Relaxed point defects in Na2YIO6 (P21/c)

Each is one defect in a periodic cell, named by the atoms that it adds and removes. Nearby atoms may have rearranged, and its site needn't be the most stable one. Unless it was free, the lattice is the bulk crystal's, which may come from another functional.

O in place of one I atom (I7Na16O49Y8, charge +3), loosely relaxed in r2SCAN:
80
Lattice="-11.138 0 -0.0056 -5.55 5.6786 7.9522 5.55 5.6786 -7.9522" pbc="T T T"
Na -2.662 5.407 -6.184
Na 2.623 5.469 -5.983
O -0.425 5.805 -5.798
O -5.468 6.747 -4.71
O -6.791 6.875 -4.709
O 1.049 4.163 -4.303
O 1.494 6.753 -4.273
O -4.941 3.701 -4.131
I -0.014 5.677 -3.984
O -1.543 4.62 -3.702
O -4.849 7.365 -3.719
O -1.075 7.195 -3.647
O -5.566 4.823 -3.537
O -6.945 4.645 -3.396
O -4.937 5.173 -2.313
O 0.401 5.565 -2.171
Na -0.059 8.629 -1.994
Na -5.533 2.76 -1.868
Na -0.061 3.144 -1.915
Na -8.43 5.888 -1.871
Na -2.64 5.909 -1.947
Na -5.562 8.808 -1.88
O -8.895 2.568 -1.772
O -3.163 2.568 -1.808
O -8.858 8.387 -1.82
O -3.179 8.48 -1.818
O -7.313 4.304 -0.464
O -1.755 4.347 -0.401
O -6.864 7.436 -0.43
O -7.333 10.042 -0.386
O -6.9 1.698 -0.282
O -1.249 7.501 -0.316
O -1.743 10.101 -0.252
O -1.236 1.773 -0.148
I -8.363 2.824 0.005
I -2.782 2.837 -0.007
Y -5.619 5.661 0.043
Y -0.009 5.709 -0.007
I -8.352 8.518 -0.018
I -2.765 8.533 0.009
Y -5.537 11.337 -0.017
O -4.312 3.893 0.209
O -9.812 3.969 0.281
O -3.791 6.976 0.252
O -4.28 9.569 0.337
O -3.798 1.324 0.402
O -9.36 6.995 0.356
O -9.841 9.612 0.378
O -9.426 1.357 0.555
Na -11.223 3.034 1.768
O -7.842 3.049 1.796
O -2.406 3.11 1.807
O -7.846 8.646 1.785
O -2.325 8.629 1.834
Na -5.519 2.561 1.876
Na -8.454 5.506 1.946
Na -2.823 5.526 1.859
Na -11.117 8.208 1.854
Na -5.492 8.37 1.99
O -11.668 5.79 2.169
O -6.138 5.92 2.164
O -4.679 4.118 3.458
O -10.038 4.205 3.489
O -4.011 6.672 3.527
O -9.685 6.792 3.583
I -5.546 5.702 3.928
Y -2.916 2.94 3.959
Y -8.247 2.979 3.968
I -11.126 5.659 3.958
Y -8.253 8.436 3.983
Y -2.805 8.424 4.002
O -12.522 4.458 4.329
O -7.082 4.734 4.369
O -12.223 7.092 4.418
O -6.435 7.263 4.427
O -4.935 5.45 5.694
O -10.586 5.515 5.749
Na -13.722 5.84 5.924
Na -8.323 5.828 6.051
Y -5.461 5.7 7.742

O in place of one I atom (I7Na16O49Y8, charge -1), loosely relaxed in r2SCAN:
80
Lattice="-11.138 0 -0.0056 -5.55 5.6786 7.9522 5.55 5.6786 -7.9522" pbc="T T T"
Na -2.784 5.473 -6.238
O -6.239 5.919 -6.096
Na 2.751 5.512 -5.954
O -0.485 5.779 -5.747
O 1.12 4.161 -4.404
O 1.55 6.739 -4.386
O -3.822 4.82 -4.338
O -3.606 6.257 -4.259
Y -2.748 2.919 -4.01
I 0.087 5.662 -3.954
Y -2.809 8.254 -3.991
O -0.881 7.215 -3.571
O -1.287 4.511 -3.497
O -7.101 4.651 -3.52
O -6.066 5.743 -3.418
O -6.708 7.016 -3.296
O -5.382 5.479 -2.17
O 0.633 5.554 -2.167
Na -2.903 5.656 -2.116
Na -0.003 3.076 -2.004
Na -5.62 8.767 -1.967
O -3.383 2.836 -1.853
Na -5.713 3.065 -1.894
Na -0.087 8.738 -1.94
O -8.797 2.684 -1.848
Na -8.307 5.91 -1.848
O -3.377 8.196 -1.82
O -8.85 8.43 -1.821
O -1.35 1.856 -0.55
O -1.828 9.964 -0.594
O -1.825 4.445 -0.386
O -1.319 7.403 -0.406
O -6.817 7.528 -0.37
O -6.85 1.762 -0.319
O -7.364 4.349 -0.343
O -7.389 10.094 -0.343
I -2.811 2.889 -0.06
I -2.798 8.473 -0.05
Y -0.118 0.03 -0.025
I -8.38 2.813 -0.017
Y -11.135 5.719 0.016
I -8.369 8.519 -0.001
Y -5.542 11.346 0.004
Y -5.627 5.721 0.065
O -9.372 1.283 0.289
O -3.813 1.351 0.327
O -9.892 3.862 0.304
O -4.328 3.941 0.317
O -9.264 6.91 0.307
O -4.301 9.545 0.299
O -3.806 6.967 0.449
O -9.889 9.526 0.384
O -2.257 8.699 1.746
O -7.915 2.93 1.795
O -2.302 3.002 1.752
O -7.838 8.626 1.788
Na -2.81 5.44 1.949
Na -11.128 2.412 1.984
Na -5.545 2.611 1.952
Na -5.491 8.339 1.978
Na -8.445 5.363 2.08
O -11.602 5.735 2.191
O -6.133 5.858 2.164
Na -11.207 9.558 2.432
O -4.522 4.156 3.446
O -10.11 4.063 3.628
O -4.091 6.748 3.574
O -9.584 6.703 3.675
Y -2.805 2.839 3.939
I -5.587 5.635 3.938
Y -2.769 8.451 3.923
I -11.097 5.64 3.976
O -7.059 4.508 4.232
O -12.611 4.576 4.347
O -12.102 7.193 4.358
O -6.597 7.157 4.379
O -5.042 5.442 5.689
O -10.629 5.494 5.788
Na -8.298 5.874 5.808
Na -13.88 5.852 5.99

O in place of one I atom (I7Na16O49Y8, charge -3, atomic moments summing to 1.9 μB), loosely relaxed in r2SCAN:
80
Lattice="-11.138 0 -0.0056 -5.55 5.6786 7.9522 5.55 5.6786 -7.9522" pbc="T T T"
Y -0.034 5.671 -7.939
O -6.26 5.649 -6.121
Na -2.938 5.404 -5.955
Na 2.73 5.554 -5.938
O -0.518 5.823 -5.754
Na -5.62 7.551 -5.299
O 1.153 4.218 -4.446
O 1.504 6.802 -4.393
O -4.018 4.309 -4.257
O -3.751 6.641 -4.314
I 0.078 5.688 -3.963
Y -2.803 8.391 -3.984
O -1.282 4.507 -3.553
O -0.915 7.207 -3.528
O -7.027 4.473 -3.37
O -6.823 7.479 -3.436
O -6.007 5.46 -3.328
Na -3.071 5.554 -2.422
O 0.668 5.536 -2.184
O -5.367 5.384 -2.08
Na -8.164 6.059 -2.051
Na -5.57 3.041 -1.999
Na -5.618 8.708 -2.01
Na -0.033 3.121 -1.941
Na -0.143 8.748 -1.923
O -8.841 2.621 -1.826
O -3.303 2.735 -1.833
O -3.364 8.234 -1.794
O -8.988 8.409 -1.759
O -1.792 9.952 -0.584
O -1.311 1.82 -0.483
O -6.801 1.834 -0.351
O -7.43 4.408 -0.373
O -1.81 4.424 -0.419
O -1.316 7.401 -0.353
O -6.866 7.455 -0.43
O -7.34 10.037 -0.45
Y -0.055 0.036 -0.011
I -8.366 2.833 -0.005
I -2.78 2.863 -0.041
Y -11.119 5.701 -0.013
I -8.358 8.511 0.003
I -2.799 8.479 -0.038
Y -5.634 5.68 0.093
O -3.806 1.321 0.34
O -9.904 3.837 0.298
O -4.314 3.915 0.299
O -4.284 9.591 0.299
O -9.267 1.25 0.35
O -9.298 6.947 0.409
O -9.812 9.575 0.448
O -3.847 6.992 0.458
O -7.707 8.652 1.749
O -7.838 3.037 1.783
O -2.304 2.999 1.757
O -2.308 8.675 1.765
Na -5.492 2.564 1.939
Na -8.462 5.366 1.992
Na -2.766 5.461 1.96
Na -5.404 8.344 1.969
O -11.543 5.796 2.15
O -6.207 6.007 2.204
Na -11.212 9.283 2.367
O -4.592 4.227 3.295
O -4.074 6.784 3.56
O -10.219 4.065 3.685
O -9.499 6.6 3.683
I -5.562 5.674 3.947
Y -8.258 8.458 3.908
Y -2.815 2.944 4.006
I -11.113 5.69 3.954
Y -13.891 8.485 3.96
O -7.047 4.588 4.283
O -12.749 4.835 4.27
O -11.975 7.337 4.255
O -6.488 7.174 4.537
O -4.929 5.351 5.662
O -10.708 5.563 5.787
Na -8.325 5.89 5.897
Na -13.869 5.902 6.066

O in place of one I atom (I7Na16O49Y8, charge -7, atomic moments summing to 1.9 μB), loosely relaxed in r2SCAN:
80
Lattice="-11.138 0 -0.0056 -5.55 5.6786 7.9522 5.55 5.6786 -7.9522" pbc="T T T"
O -6.169 5.92 -6.212
Na -3.274 5.436 -5.76
Na 2.865 5.54 -5.724
O -0.673 5.909 -5.694
O 0.964 4.186 -4.57
O 1.458 6.788 -4.379
O -3.832 7.086 -4.393
O -4.134 4.031 -4.223
I 0.019 5.677 -3.952
O -6.101 6.298 -3.928
O -7.384 4.346 -3.726
O -1.382 4.557 -3.507
O -6.866 7.31 -3.544
O -0.92 7.181 -3.379
Na -3.285 5.645 -2.719
Na -5.589 3.589 -2.511
O 0.713 5.449 -2.204
Na -8.003 5.836 -2.148
Na -5.364 8.118 -2.099
Na -0.052 3.206 -1.929
O -5.258 5.762 -1.874
O -8.942 2.528 -1.77
O -3.464 2.7 -1.795
O -3.162 8.234 -1.8
Na -0.062 8.712 -1.829
O -8.921 8.309 -1.743
O -1.205 1.61 -0.948
O -7.428 4.351 -0.509
O -1.693 4.463 -0.494
O -1.761 9.963 -0.504
O -6.815 1.786 -0.363
O -6.835 7.506 -0.354
O -7.46 10.074 -0.367
O -1.217 7.44 -0.22
I -2.733 2.779 -0.056
I -8.335 2.815 -0.004
Y -11.11 5.675 -0.007
I -8.365 8.487 0.04
I -2.76 8.469 -0.008
Y -5.548 5.582 0.062
Y -5.602 11.277 0.056
O -4.333 9.475 0.208
O -9.868 3.829 0.377
O -9.27 6.891 0.43
O -9.895 9.491 0.415
O -3.872 1.059 0.45
O -9.244 1.268 0.459
O -4.273 3.897 0.49
O -3.765 6.978 0.484
O -7.714 3.14 1.745
Na -2.645 5.35 1.683
Na -5.433 2.448 1.794
O -7.759 8.628 1.797
O -2.352 8.743 1.779
Na -5.501 8.247 1.884
Na -8.471 5.425 2.008
O -2.118 3.147 2.155
O -11.56 5.729 2.203
O -6.215 5.927 2.219
Na -11.066 2.343 2.317
Na -11.412 9.48 2.472
O -3.835 6.285 3.399
O -5.021 3.908 3.502
O -10.162 4.083 3.723
O -9.555 6.598 3.701
I -5.517 5.671 3.933
Y -8.162 2.876 3.961
Y -2.978 3.081 3.98
I -11.126 5.653 4.027
Y -8.266 8.385 3.997
Y -2.923 8.426 3.978
O -12.102 7.218 4.331
O -5.98 7.437 4.272
O -12.653 4.674 4.467
O -7.174 5.011 4.472
O -4.798 5.327 5.633
O -10.677 5.556 5.843
Na -13.728 5.944 6.041
Na -8.451 5.885 6.179
Y -5.547 5.749 7.81

O in place of one I atom (I7Na16O49Y8, charge +2, atomic moments summing to 0.9 μB), loosely relaxed in r2SCAN:
80
Lattice="-11.138 0 -0.0056 -5.55 5.6786 7.9522 5.55 5.6786 -7.9522" pbc="T T T"
Na 2.506 5.403 -6.02
Na -2.818 5.477 -6.009
O -0.49 5.838 -5.791
O -5.533 6.959 -4.74
O 1.016 4.16 -4.379
O -4.214 6.847 -4.419
O -4.845 3.892 -4.257
O 1.495 6.733 -4.298
I -0.024 5.672 -3.992
O -1.548 4.621 -3.679
O -6.313 7.437 -3.724
O -1.058 7.192 -3.601
O -5.562 4.89 -3.514
O -6.934 4.49 -3.352
O -4.938 4.993 -2.195
O 0.447 5.511 -2.194
Na -2.722 5.876 -1.987
Na -0.066 8.664 -1.999
Na -5.555 2.754 -1.936
Na -0.078 3.095 -1.935
Na -8.372 5.853 -1.929
Na -5.575 8.825 -1.925
O -8.875 2.648 -1.804
O -3.176 2.562 -1.791
O -8.865 8.349 -1.817
O -3.237 8.428 -1.819
O -1.75 4.319 -0.382
O -7.369 4.367 -0.374
O -6.856 7.457 -0.396
O -7.383 10.054 -0.401
O -6.885 1.756 -0.329
O -1.266 7.497 -0.331
O -1.774 10.095 -0.319
O -1.254 1.738 -0.177
I -8.374 2.837 -0.007
I -2.787 2.809 0.017
Y -5.604 5.647 -0.016
Y -0.012 5.709 -0.041
I -8.367 8.515 -0.012
I -2.785 8.534 -0.005
Y -5.602 11.343 -0.008
O -9.852 3.938 0.275
O -4.279 3.899 0.282
O -3.785 6.977 0.304
O -4.301 9.576 0.329
O -9.398 1.316 0.422
O -3.829 1.307 0.405
O -9.363 6.983 0.368
O -9.883 9.578 0.357
O -7.882 2.997 1.793
O -2.359 3.002 1.829
Na -11.228 3.114 1.798
O -7.881 8.674 1.793
O -2.315 8.679 1.809
Na -5.534 2.601 1.884
Na -8.43 5.485 1.92
Na -2.831 5.483 1.9
Na -11.128 8.206 1.909
Na -5.526 8.326 1.957
O -11.627 5.731 2.146
O -6.113 5.883 2.144
O -4.646 4.129 3.487
O -4.027 6.697 3.543
O -10.111 4.135 3.6
O -9.654 6.733 3.587
I -5.555 5.703 3.918
Y -8.277 2.946 3.966
Y -2.886 2.915 3.966
I -11.137 5.654 3.957
Y -8.314 8.464 3.989
Y -2.793 8.465 3.98
O -12.616 4.567 4.328
O -12.182 7.151 4.32
O -7.071 4.706 4.352
O -6.48 7.255 4.384
O -4.963 5.484 5.698
O -10.651 5.564 5.767
Na -13.772 5.899 5.918
Na -8.346 5.843 6.006
Y -5.481 5.681 7.748

O in place of one I atom (I7Na16O49Y8, charge -2, atomic moments summing to 2.8 μB), loosely relaxed in r2SCAN:
80
Lattice="-11.138 0 -0.0056 -5.55 5.6786 7.9522 5.55 5.6786 -7.9522" pbc="T T T"
Y -0.026 5.662 -7.922
Na -2.978 5.416 -5.961
O -5.984 5.527 -5.996
Na 2.925 5.676 -5.697
O -0.563 5.835 -5.748
O -4.178 4.193 -4.407
O 1.118 4.241 -4.441
O -3.85 6.733 -4.378
O 1.434 6.843 -4.374
Y -8.356 2.843 -3.965
I 0.03 5.695 -3.959
Y -2.801 8.436 -3.998
O -1.341 4.509 -3.567
O -6.858 7.434 -3.563
O -1.001 7.176 -3.497
O -7.078 4.538 -3.342
O -6.014 5.46 -3.316
Na -3.096 5.621 -2.481
O 0.621 5.528 -2.181
O -5.351 5.353 -2.081
Na -5.594 8.63 -2.074
Na -5.554 3.009 -2.02
Na -8.207 6.067 -2.026
Na -0.071 3.11 -1.909
Na -0.148 8.702 -1.939
O -8.861 2.647 -1.808
O -3.25 2.694 -1.816
O -3.279 8.269 -1.791
O -8.971 8.376 -1.777
O -6.858 7.433 -0.459
O -7.322 10.026 -0.479
O -1.775 10.02 -0.463
O -6.814 1.835 -0.356
O -1.286 1.751 -0.354
O -7.441 4.422 -0.352
O -1.777 4.375 -0.407
O -1.269 7.46 -0.269
I -8.365 2.843 0.002
I -2.774 2.841 -0.01
Y -11.123 5.694 -0.016
I -8.334 8.508 -0.026
I -2.79 8.5 -0.008
Y -5.623 5.67 0.102
O -9.285 1.251 0.339
O -9.911 3.829 0.342
O -4.297 3.904 0.3
O -4.307 9.564 0.266
O -3.795 1.306 0.37
O -9.313 6.972 0.416
O -3.815 6.986 0.447
O -9.794 9.588 0.377
O -7.703 8.654 1.727
O -7.836 3.026 1.788
O -2.299 2.978 1.785
O -2.344 8.724 1.802
Na -5.49 2.556 1.939
Na -8.481 5.39 1.966
Na -2.762 5.485 1.982
Na -5.398 8.356 1.971
Na -11.159 8.802 2.111
O -11.545 5.83 2.151
O -6.222 6.02 2.214
Na -11.172 2.102 2.49
O -4.606 4.241 3.3
O -4.091 6.806 3.576
O -10.21 4.092 3.687
O -9.525 6.631 3.67
I -5.567 5.688 3.948
Y -8.276 8.472 3.894
Y -2.842 2.969 4.023
I -11.123 5.702 3.96
O -7.037 4.598 4.328
O -12.741 4.821 4.266
O -12.016 7.334 4.252
O -6.509 7.167 4.57
O -4.897 5.358 5.67
O -10.709 5.602 5.788
Na -8.328 5.895 5.931
Na -13.802 5.935 6.039
Y -5.504 5.682 7.83

O in place of one I atom (I7Na16O49Y8, charge -4, atomic moments summing to 1 μB), loosely relaxed in r2SCAN:
80
Lattice="-11.138 0 -0.0056 -5.55 5.6786 7.9522 5.55 5.6786 -7.9522" pbc="T T T"
Y -0.064 5.658 -7.912
O -6.028 5.562 -6.134
Na 2.951 5.703 -5.793
Na -3.578 5.36 -5.726
O -0.529 5.842 -5.749
O 1.086 4.195 -4.407
O 1.483 6.786 -4.375
O -3.853 6.885 -4.272
O -4.29 3.853 -4.142
Y -8.339 2.848 -3.978
I 0.036 5.699 -3.96
Y -2.786 8.463 -3.994
O -1.369 4.558 -3.562
O -0.914 7.233 -3.51
O -6.915 7.43 -3.531
O -7.056 4.526 -3.39
O -5.921 5.376 -3.399
Na -3.192 5.597 -2.596
Na -5.446 3.07 -2.199
O 0.626 5.524 -2.173
O -5.395 5.437 -2.075
Na -8.158 6.062 -2.069
Na -5.579 8.534 -2.142
Na -0.045 3.163 -1.911
Na -0.152 8.75 -1.908
O -8.849 2.651 -1.823
O -3.228 2.697 -1.8
O -3.321 8.229 -1.77
O -9.016 8.328 -1.744
O -1.8 9.992 -0.564
O -7.33 10.008 -0.544
O -1.267 1.821 -0.409
O -6.774 1.868 -0.387
O -7.437 4.445 -0.391
O -1.789 4.416 -0.354
O -6.861 7.438 -0.427
O -1.274 7.458 -0.268
I -2.766 2.847 -0.011
I -8.34 2.855 -0.006
Y -11.108 5.712 -0.006
I -8.34 8.516 -0.009
I -2.802 8.503 -0.019
Y -5.615 5.663 0.091
O -9.231 1.268 0.349
O -9.888 3.852 0.315
O -4.302 3.896 0.306
O -4.309 9.582 0.288
O -3.781 1.29 0.359
O -9.797 9.58 0.403
O -9.293 6.97 0.471
O -3.826 6.993 0.472
O -7.684 8.712 1.728
O -2.312 2.957 1.79
O -7.777 3.095 1.763
O -2.345 8.734 1.786
Na -5.476 2.542 1.931
Na -8.442 5.386 1.967
Na -2.741 5.453 1.965
Na -5.386 8.348 1.97
O -11.525 5.832 2.154
O -6.205 6.076 2.214
Na -11.214 8.997 2.173
Na -11.192 1.947 2.617
O -4.598 4.25 3.22
O -4.016 6.788 3.53
O -10.272 4.051 3.7
O -9.469 6.525 3.723
I -5.506 5.702 3.942
Y -8.236 8.408 3.88
I -11.124 5.679 3.967
Y -2.849 2.961 4.055
O -12.768 4.83 4.246
O -6.994 4.66 4.326
O -12.019 7.307 4.258
O -6.381 7.204 4.595
O -4.801 5.311 5.627
O -10.738 5.571 5.805
Na -8.365 5.902 5.931
Na -13.777 5.97 6.031
Y -5.562 5.724 7.878

O in place of one I atom (I7Na16O49Y8, charge -6, atomic moments summing to 2.9 μB), loosely relaxed in r2SCAN:
80
Lattice="-11.138 0 -0.0056 -5.55 5.6786 7.9522 5.55 5.6786 -7.9522" pbc="T T T"
O -6.015 5.79 -6.164
Na -3.434 5.434 -5.748
Na 2.98 5.551 -5.703
O -0.605 5.865 -5.727
O 0.931 4.117 -4.469
O 1.498 6.729 -4.386
O -3.884 7.049 -4.335
O -4.189 4.009 -4.207
I 0.015 5.668 -3.962
O -6.027 6.201 -3.936
O -7.349 4.403 -3.723
O -6.827 7.276 -3.692
O -1.427 4.605 -3.515
O -0.884 7.235 -3.484
Na -3.336 5.587 -2.722
Na -5.582 3.589 -2.495
O 0.664 5.486 -2.195
Na -5.354 8.002 -2.197
Na -7.959 5.865 -2.141
Na -0.084 3.198 -1.909
Na -0.083 8.744 -1.869
O -8.934 2.543 -1.764
O -3.385 2.694 -1.821
O -5.281 5.731 -1.835
O -8.905 8.34 -1.804
O -3.196 8.28 -1.778
O -1.23 1.738 -0.602
O -7.42 4.358 -0.482
O -1.768 10.006 -0.491
O -1.722 4.449 -0.384
O -6.832 7.513 -0.409
O -7.429 10.087 -0.415
O -6.823 1.786 -0.335
O -1.233 7.468 -0.253
I -8.341 2.829 0.009
I -2.77 2.809 -0.008
Y -11.115 5.709 -0.022
I -8.345 8.508 -0.004
I -2.767 8.503 0.005
Y -5.595 11.296 0.044
Y -5.559 5.616 0.094
O -4.311 9.539 0.271
O -3.816 1.151 0.427
O -9.866 3.866 0.372
O -9.27 6.922 0.384
O -9.873 9.505 0.374
O -9.278 1.303 0.478
O -4.301 3.911 0.534
O -3.778 7.012 0.502
O -7.742 3.142 1.772
Na -2.682 5.395 1.808
O -7.742 8.641 1.758
O -2.329 8.75 1.787
Na -5.489 2.477 1.861
O -2.173 2.961 1.929
Na -8.498 5.418 1.94
Na -5.46 8.263 1.915
Na -11.03 2.281 2.24
O -11.531 5.757 2.171
O -6.275 5.95 2.281
Na -11.372 9.339 2.428
O -4.796 4.023 3.437
O -3.966 6.528 3.412
O -10.233 4.035 3.71
O -9.501 6.525 3.719
Y -8.289 8.406 3.939
Y -8.225 2.852 3.971
Y -2.917 2.965 3.963
I -11.128 5.641 3.994
I -5.525 5.676 3.974
Y -2.86 8.474 3.999
O -12.737 4.706 4.299
O -12.061 7.228 4.302
O -7.064 4.791 4.528
O -6.225 7.312 4.488
O -4.767 5.358 5.658
O -10.732 5.52 5.82
Na -13.701 5.95 6.005
Na -8.427 5.933 6.083
Y -5.54 5.725 7.833

Na in place of one O atom (I8Na17O47Y8, charge +1), loosely relaxed in r2SCAN:
80
Lattice="-11.138 0 -0.0056 -5.55 5.6786 7.9522 5.55 5.6786 -7.9522" pbc="T T T"
Na 1.988 4.957 -6.001
Na -2.735 5.464 -5.915
O -0.365 5.742 -5.797
Na 3.533 6.595 -5.815
O 0.942 4.049 -4.264
O 1.622 6.636 -4.332
O -3.876 6.682 -4.223
O -4.509 3.994 -4.133
I -5.513 5.646 -4.092
I 0.036 5.671 -3.954
Y -8.331 2.82 -3.914
O -6.613 7.322 -3.857
O -7.15 4.618 -3.725
O -0.87 7.269 -3.684
O -1.509 4.687 -3.605
O 0.527 5.57 -2.158
O -5.239 5.667 -2.239
Na -8.236 5.899 -2.095
Na -5.526 8.604 -2.083
Na -5.522 3.085 -2.046
Na -0.057 3.13 -1.953
Na -2.853 5.857 -2.031
Na -0.114 8.683 -2.016
O -3.121 2.499 -1.76
O -8.924 2.576 -1.767
O -3.122 8.433 -1.837
O -8.947 8.366 -1.729
O -7.352 4.346 -0.502
O -6.856 1.761 -0.377
O -1.729 4.318 -0.414
O -6.864 7.494 -0.383
O -7.414 10.09 -0.404
O -1.198 7.521 -0.297
O -1.769 10.123 -0.244
O -1.208 1.733 -0.006
I -8.343 2.839 -0.007
I -2.774 2.83 0.03
Y -11.097 5.716 -0.012
Y -5.606 5.683 -0.034
I -8.357 8.535 0.046
I -2.753 8.509 -0.019
O -4.31 3.875 0.18
O -4.338 9.495 0.245
O -9.824 3.926 0.34
O -3.727 6.93 0.26
O -9.343 1.32 0.503
O -3.764 1.288 0.508
O -9.337 7.011 0.491
O -9.859 9.599 0.479
O -7.768 3.058 1.757
O -2.387 3.118 1.845
O -2.382 8.633 1.815
O -7.769 8.707 1.815
Na -5.458 2.58 1.934
Na -11.129 2.961 1.97
Na -8.402 5.454 1.997
Na -2.797 5.51 1.971
Na -5.477 8.249 1.965
Na -11.071 8.265 2.063
O -11.576 5.781 2.174
O -6.1 5.922 2.16
O -4.574 4.148 3.434
O -10.078 4.134 3.614
O -9.564 6.707 3.636
O -4.019 6.71 3.582
Y -8.283 2.818 3.916
I -5.525 5.669 3.928
I -11.077 5.673 3.978
Y -8.257 8.484 3.982
Y -13.955 2.944 4.101
O -12.596 4.64 4.334
O -7.008 4.623 4.338
O -12.079 7.208 4.35
O -6.468 7.177 4.49
O -4.902 5.398 5.71
O -10.598 5.519 5.775
Na -8.297 5.789 5.926
Na -13.745 5.94 5.902
Y -16.54 5.67 7.744
Y -11.16 5.669 7.879

Na in place of one O atom (I8Na17O47Y8, charge +3), loosely relaxed in r2SCAN:
80
Lattice="-11.138 0 -0.0056 -5.55 5.6786 7.9522 5.55 5.6786 -7.9522" pbc="T T T"
Na 1.943 4.953 -6.003
Na -2.733 5.427 -6.037
O -0.353 5.723 -5.79
Na 3.524 6.537 -5.795
O -4.085 6.695 -4.574
O -4.554 4.167 -4.377
O 1.616 6.65 -4.291
O 0.946 4.074 -4.206
O -7.031 4.786 -4.085
I 0.008 5.689 -3.945
O -6.471 7.237 -3.889
I -5.432 5.689 -3.843
O -0.906 7.292 -3.725
O -1.565 4.728 -3.618
O -5.017 5.586 -2.107
O 0.434 5.617 -2.136
Na -8.389 5.915 -1.967
Na -0.106 8.611 -1.96
Na -0.022 3.145 -1.911
O -3.184 8.34 -1.864
Na -5.565 8.774 -1.918
O -8.875 2.614 -1.815
O -3.12 2.553 -1.752
Na -5.475 2.875 -1.845
Na -2.654 5.861 -1.793
O -8.893 8.326 -1.759
O -7.303 4.32 -0.555
O -6.853 7.445 -0.374
O -7.369 10.045 -0.408
O -6.856 1.739 -0.348
O -1.7 4.291 -0.336
O -1.257 7.45 -0.306
O -1.751 10.055 -0.321
O -1.215 1.688 -0.01
I -8.337 2.837 -0.034
Y -11.099 5.701 0.034
I -8.344 8.51 0.031
I -2.778 8.486 -0.038
I -2.756 2.807 0.059
Y -5.621 5.648 0.126
O -4.287 3.859 0.24
O -4.34 9.5 0.204
O -9.807 3.933 0.293
O -3.773 6.93 0.296
O -9.355 1.316 0.418
O -9.851 9.587 0.407
O -3.761 1.27 0.496
O -9.336 6.993 0.46
O -7.799 3.059 1.744
O -7.799 8.692 1.816
O -2.401 8.656 1.795
Na -5.492 2.541 1.941
O -2.355 3.055 1.885
Na -2.784 5.501 1.946
Na -5.487 8.288 1.938
Na -11.08 2.947 1.957
Na -8.475 5.483 2.037
Na -11.087 8.275 1.983
O -11.606 5.83 2.202
O -6.205 5.973 2.218
O -4.589 4.185 3.347
O -4.057 6.743 3.529
O -10.033 4.211 3.587
O -9.626 6.819 3.652
Y -8.276 2.871 3.921
I -5.539 5.679 3.935
I -11.087 5.705 3.99
Y -13.912 8.452 3.992
Y -8.208 8.478 3.992
Y -2.894 3 4.079
O -12.56 4.596 4.351
O -7.003 4.611 4.373
O -12.128 7.214 4.402
O -6.474 7.167 4.576
O -4.822 5.355 5.651
O -10.594 5.558 5.781
Na -13.696 5.94 5.939
Na -8.298 5.814 5.962
Y -5.4 5.653 7.66
Y -11.151 5.67 7.899

Na in place of one O atom (I8Na17O47Y8, charge -1), loosely relaxed in r2SCAN:
80
Lattice="-11.138 0 -0.0056 -5.55 5.6786 7.9522 5.55 5.6786 -7.9522" pbc="T T T"
Na -2.749 5.36 -5.857
Na 2.724 5.499 -5.842
O -0.428 5.894 -5.8
O -6.03 5.97 -5.765
O -4.637 4.132 -4.387
O 0.958 4.147 -4.345
O -3.997 6.667 -4.323
O 1.563 6.683 -4.235
I -5.556 5.711 -3.969
I -0.007 5.708 -3.993
Y -2.798 8.519 -3.953
Y -8.35 8.49 -3.929
O -7.112 4.735 -3.699
O -1.611 4.746 -3.744
O -6.475 7.283 -3.552
O -0.942 7.271 -3.615
O -5.076 5.476 -2.171
O 0.38 5.508 -2.164
Na -0.026 8.795 -2.107
Na 0.61 1.879 -2.008
Na -0.798 3.563 -2.048
Na -8.381 5.681 -1.95
Na -2.776 5.904 -2.005
O -8.61 2.851 -1.922
Na -5.626 3.061 -1.95
Na -5.642 8.743 -1.947
O -3.216 2.74 -1.782
O -3.405 8.177 -1.782
O -8.887 8.366 -1.745
O -1.968 10.036 -0.617
O -1.162 1.85 -0.35
O -6.837 7.456 -0.377
O -1.252 7.515 -0.393
O -7.363 10.073 -0.369
O -6.67 1.779 -0.313
O -7.32 4.356 -0.267
O -1.833 4.433 -0.292
I -8.315 2.793 0.018
I -2.755 2.819 0.041
Y -11.115 5.712 0.038
Y -5.545 5.672 0.009
I -8.331 8.511 0.032
I -2.821 8.474 -0.033
Y -5.511 11.344 -0.015
Y -0.221 11.066 0.08
O -9.887 3.953 0.323
O -3.647 1.213 0.361
O -4.297 3.816 0.377
O -9.315 6.97 0.446
O -4.355 9.462 0.362
O -3.702 6.915 0.491
O -9.819 9.534 0.553
O -2.167 8.844 1.698
O -2.259 2.938 1.833
O -7.743 8.655 1.799
O -7.853 2.975 1.886
Na -5.576 2.637 1.968
Na -11.119 2.694 1.979
Na -8.36 5.36 1.972
Na -11.05 8.214 2.042
Na -2.823 5.386 2.053
O -6.07 5.824 2.131
Na -5.479 8.224 2.125
O -11.646 5.862 2.186
O -4.504 3.999 3.514
O -10.162 4.108 3.538
O -3.867 6.812 3.546
O -9.575 6.666 3.605
I -5.532 5.619 3.936
Y -13.829 8.522 3.888
Y -8.377 8.485 3.912
I -11.104 5.652 3.968
O -12.622 4.62 4.314
O -7.172 4.575 4.353
O -12.025 7.222 4.382
O -6.61 7.463 4.416
O -10.58 5.458 5.757
Na -8.263 5.976 5.824
Na -13.735 5.827 5.888
O -4.778 5.463 6.262
